Relaxed surfaces of Zr2Nb2C3 (R-3m)

Miller indices refer to the conventional cell with roughly a = 3.2 Å, c = 30.7 Å. A slab's termination, or an adsorbate's site, needn't be the most stable one. Unless it was free, the lattice is the bulk crystal's, which may come from another functional.

A (10-17) slab (15 C, 10 Nb and 10 Zr atoms), relaxed in r2SCAN:
35
Lattice="3.2477 0 0 -1.6238 12.2794 0 0 0 25.0374" pbc="T T F"
Zr -0.003 1.623 7.739
C 1.622 3.241 7.672
C -0.003 12.114 7.689
Zr -0.002 4.873 7.839
C 1.623 6.694 7.849
Nb 1.62 10.765 7.751
Nb -0.001 8.078 8.147
Nb -0.004 12.224 9.947
C -0.003 1.414 10.012
Zr 1.622 3.123 10.056
C -0.001 4.77 10.072
Zr 1.623 6.386 10.24
C 0 8.141 10.256
Nb 1.626 9.645 10.443
Nb -0.004 1.425 12.245
C 1.622 2.894 12.399
Zr -0.001 4.617 12.431
C 1.624 6.267 12.519
Zr 0.001 7.916 12.606
C 1.625 9.64 12.638
Nb 0.004 11.109 12.793
Nb 1.622 2.889 14.594
C 0 4.392 14.782
Zr 1.624 6.147 14.797
C 0.001 7.763 14.966
Zr 1.626 9.41 14.982
C 0.003 11.12 15.026
Nb 0.004 0.31 15.091
Nb 0.001 4.456 16.891
C 1.625 5.839 17.189
Zr 0.002 7.661 17.198
C 0.003 0.42 17.349
Nb 1.627 1.768 17.286
Zr 0.003 10.91 17.298
C 1.626 9.292 17.366

A (1 0 -1 10) slab (15 C, 10 Nb and 10 Zr atoms), relaxed in r2SCAN:
35
Lattice="3.2477 0 0 0 13.986 0 0 0 24.4744" pbc="T T F"
C 1.624 1.581 7.597
Nb 0 2.939 7.679
Zr 0 13.68 7.878
C 1.624 12.074 7.962
Zr 0 10.463 8.306
C 1.624 8.692 8.526
Nb 0 7.359 8.83
C 0 3.341 9.685
Nb 1.624 4.875 9.661
Zr 1.624 1.604 9.989
C 0 13.971 10.082
Zr 1.624 12.336 10.343
C 0 10.644 10.581
Nb 1.624 9.184 10.753
Nb 0 6.73 11.698
C 1.624 5.24 11.782
Zr 0 3.538 12.039
C 1.624 1.885 12.237
Zr 0 0.233 12.435
C 1.624 12.517 12.692
Nb 0 11.027 12.776
Nb 1.624 8.573 13.721
C 0 7.113 13.893
Zr 1.624 5.421 14.132
C 0 3.786 14.392
Zr 1.624 2.166 14.485
C 0 0.43 14.789
Nb 1.624 12.882 14.814
Nb 0 10.398 15.644
C 1.624 9.064 15.948
Zr 0 7.293 16.168
C 1.624 5.683 16.513
Zr 0 4.077 16.596
Nb 0 0.831 16.796
C 1.624 2.19 16.877

A (10-14) slab (12 C, 8 Nb and 8 Zr atoms), relaxed in r2SCAN:
28
Lattice="3.2477 0 0 0 11.0353 0 0 0 25.539" pbc="T T F"
Nb 0 3.548 7.932
C 1.624 4.835 7.997
Zr 0 6.532 8.458
C 1.624 8.124 8.733
Zr 0 9.656 9.23
C 1.624 0.372 9.59
Nb 0 1.691 10.105
Nb 1.624 4.449 10.271
C 0 5.866 10.658
Zr 1.624 7.507 11.045
C 0 9.12 11.412
Zr 1.624 10.681 11.884
C 0 1.342 12.242
Nb 1.624 2.767 12.713
Nb 0 5.401 12.826
C 1.624 6.826 13.297
Zr 0 8.522 13.655
C 1.624 10.083 14.127
Zr 0 0.661 14.494
C 1.624 2.302 14.881
Nb 0 3.719 15.268
Nb 1.624 6.477 15.434
C 0 7.796 15.949
Zr 1.624 9.547 16.309
C 0 0.044 16.806
Zr 1.624 1.636 17.081
C 0 3.333 17.542
Nb 1.624 4.62 17.607
